Relaxed surfaces of LiNdTi2O6 (Pmc21)

Miller indices refer to the conventional cell with roughly a = 7.7 Å, b = 5.4 Å, c = 5.6 Å. A slab's termination, or an adsorbate's site, needn't be the most stable one. Unless it was free, the lattice is the bulk crystal's, which may come from another functional.

A (011) slab (6 Li, 6 Nd, 36 O and 12 Ti atoms), relaxed in r2SCAN with the first 23 atoms held:
60
Lattice="7.6217 0 0 0 7.6862 0 0 0 26.9483" pbc="T T F"
Li 0 0.925 11.508
Nd 3.811 4.262 11.6
Nd 3.811 0.525 11.711
O 1.627 5.606 11.848
O 5.994 5.606 11.848
O 2.268 2.435 11.91
O 5.353 2.435 11.91
O 0 1.745 13.406
O 2.268 0.145 13.525
O 5.353 0.145 13.525
O 3.811 5.608 13.55
Ti 1.777 6.03 13.617
Ti 5.844 6.03 13.617
Ti 1.777 2.273 13.707
Ti 5.844 2.273 13.707
O 3.811 2.324 14.131
O 1.627 4.024 14.199
O 5.994 4.024 14.199
O 0 6.31 14.157
Li 0 0.489 15.049
Li 0 4.619 15.348
Nd 3.811 0.27 15.44
Nd 3.811 4.22 15.551
O 2.226 2.218 7.877
O 5.396 2.218 7.877
Nd 3.811 4.198 7.954
O 2.372 6.175 7.959
O 5.25 6.175 7.959
Nd 3.811 0.364 8.165
Ti 1.807 2.306 9.625
Ti 5.815 2.306 9.625
O 0 5.757 9.625
O 2.323 4.176 9.711
O 5.298 4.176 9.711
Ti 1.788 6.15 9.681
Ti 5.833 6.15 9.681
O 3.811 1.98 9.879
O 1.765 0.35 10.021
O 5.857 0.35 10.021
O 0 2.556 10.092
O 3.811 6.374 10.238
Li 0 4.503 11.189
O 1.579 1.576 15.646
O 6.043 1.576 15.646
O 2.242 6.143 15.764
O 5.38 6.143 15.764
O 3.811 2.04 17.133
Ti 1.825 2.024 17.349
Ti 5.797 2.024 17.349
O 1.803 3.912 17.325
O 5.819 3.912 17.325
Ti 1.968 6.003 17.551
Ti 5.653 6.003 17.551
O 3.811 5.699 17.915
O 0 5.873 17.946
O 1.93 0.115 17.964
O 5.692 0.115 17.964
O 0 2.025 18.07
Li 0 3.958 18.068
Li 0 0.113 18.429

A (010) slab (4 Li, 4 Nd, 24 O and 8 Ti atoms), relaxed in r2SCAN:
40
Lattice="5.5391 0 0 0 7.6217 0 0 0 25.7542" pbc="T T F"
O 1.77 2.049 7.967
O 1.77 5.573 7.967
O 3.702 0 8.413
Nd 0.492 3.811 8.775
Li 0.037 0 8.936
Ti 3.163 1.721 8.958
Ti 3.163 5.901 8.958
O 3.633 3.811 9.084
O 5.186 1.71 9.898
O 5.186 5.912 9.898
O 2.416 1.591 10.598
O 2.416 6.03 10.598
O 0.886 3.811 11.045
Ti 0.551 1.798 11.468
Ti 0.551 5.824 11.468
Nd 3.25 3.811 11.559
Li 2.739 0 11.817
O 0.679 0 12.039
O 4.76 2.326 12.666
O 4.76 5.296 12.666
O 1.991 2.326 13.088
O 1.991 5.296 13.088
O 3.449 0 13.716
Li 5.509 0 13.937
Nd 0.481 3.811 14.195
Ti 3.321 1.798 14.286
Ti 3.321 5.824 14.286
O 3.655 3.811 14.709
O 5.185 1.591 15.157
O 5.185 6.03 15.157
O 2.416 1.71 15.857
O 2.416 5.912 15.857
O 0.863 3.811 16.671
Li 2.807 0 16.819
Ti 0.394 1.721 16.796
Ti 0.394 5.901 16.796
Nd 3.261 3.811 16.98
O 0.932 0 17.342
O 4.54 2.049 17.787
O 4.54 5.573 17.787

A (001) slab (4 Li, 4 Nd, 24 O and 8 Ti atoms), relaxed in r2SCAN with the first 16 atoms held:
40
Lattice="5.3288 0 0 0 7.6217 0 0 0 26.5982" pbc="T T F"
Li 4.204 0 11.339
Nd 4.074 3.811 11.768
Ti 1.395 1.777 11.892
Ti 1.395 5.844 11.892
O 0.811 0 12.064
O 1.735 3.811 12.149
O 5.117 2.268 13.299
O 5.117 5.353 13.299
O 2.366 1.627 13.741
O 2.366 5.994 13.741
Li 1.125 0 14.108
Nd 1.255 3.811 14.537
Ti 3.934 1.777 14.661
Ti 3.934 5.844 14.661
O 4.518 0 14.833
O 3.594 3.811 14.919
O 5.041 5.331 7.767
O 2.321 5.934 8.35
Li 1.075 7.412 8.301
O 2.05 1.625 8.372
Nd 1.194 3.965 8.818
Ti 3.953 5.893 9.017
O 4.493 0.127 9.11
Ti 3.53 1.719 9.276
O 3.623 3.625 9.351
O 0.22 5.336 10.523
O 0.318 2.32 10.563
O 3.044 1.536 11.081
O 2.988 5.986 11.057
O 0.166 2.193 16.024
O 0.4 5.122 16.295
O 3.183 6.088 16.494
O 2.933 1.796 16.826
Li 4.203 0.063 16.87
Ti 1.614 5.931 17.408
Ti 1.161 1.631 17.452
Nd 4.086 3.778 17.454
O 0.679 7.514 17.813
O 2.218 4.77 18.538
O 0.384 2.66 18.615

A (111) slab (8 Li, 8 Nd, 48 O and 16 Ti atoms), relaxed in r2SCAN with the first 30 atoms held:
80
Lattice="7.6862 0 0 3.6944 8.5345 0 0 0 28.7193" pbc="T T F"
O 5.252 6.427 11.942
O 3.662 1.918 12.233
O 5.942 3.728 12.257
Nd 11.111 7.944 12.359
Nd 7.161 7.894 12.458
O 9.062 3.39 12.928
Ti 9.343 5.22 13.245
O 1.557 0.647 13.33
Ti 5.413 5.18 13.326
O 7.541 5.7 13.384
O 6.072 1.248 13.564
Li 7.198 2.989 13.724
O 3.662 4.824 13.697
Li 3.067 2.854 13.992
O 9.764 7.067 14.1
O 5.362 6.805 14.619
O 7.541 8.455 14.772
O 6.072 4.154 15.028
Ti 5.648 0.318 15.075
Ti 1.719 0.277 15.156
O 9.243 4.699 15.371
O 7.654 0.19 15.663
O 2.247 2 15.686
Nd 7.416 6.216 15.789
Nd 3.466 6.166 15.888
O 5.368 1.662 16.357
Ti 5.648 3.492 16.675
Ti 1.719 3.452 16.755
O 3.846 3.972 16.813
O 9.243 7.454 16.759
O 4.518 2.88 7.507
O 1.628 2.192 7.719
O 5.448 7.922 8.278
O 9.151 8.292 8.496
Nd 3.475 1.062 8.687
Ti 9.11 3.699 8.67
Ti 5.444 3.633 8.755
O 9.622 5.467 8.756
Nd 7.502 0.886 8.906
O 7.312 3.521 8.86
O 4.887 5.207 9.448
Ti 5.398 6.992 9.781
Ti 9.188 6.979 9.773
O 5.162 2.289 9.941
O 3.507 7.437 10.04
O 7.344 6.645 10.13
O 2.217 3.081 10.189
Li 3.232 4.887 10.48
O 2.125 0.337 10.641
Li 7.109 4.895 11.14
O 5.362 0.013 11.24
O 7.595 1.638 11.224
O 9.664 5.871 11.56
Ti 1.668 1.974 11.741
Ti 5.418 1.937 11.838
O 6.05 8.06 16.935
O 7.633 3.091 17.114
Li 3.463 1.19 17.159
Li 7.152 1.122 17.268
O 6.133 5.324 17.475
O 9.338 5.032 18.034
O 3.913 6.73 18.12
O 2.28 2.365 18.377
Ti 5.655 7.094 18.579
Ti 9.53 7.041 18.705
O 6.461 0.299 18.83
O 5.495 3.046 18.856
O 7.689 6.997 19.07
Nd 3.616 4.429 19.337
Nd 7.373 4.566 19.33
Ti 5.985 1.61 19.945
Ti 1.729 1.834 20.034
O 5.484 5.768 20.044
O 5.533 8.459 19.993
O 10.148 6.338 20.261
O 7.67 2.397 20.424
Li 7.392 8.104 20.618
Li 4.164 7.086 20.759
O 2.631 3.014 20.917
O 4.793 0.992 20.996
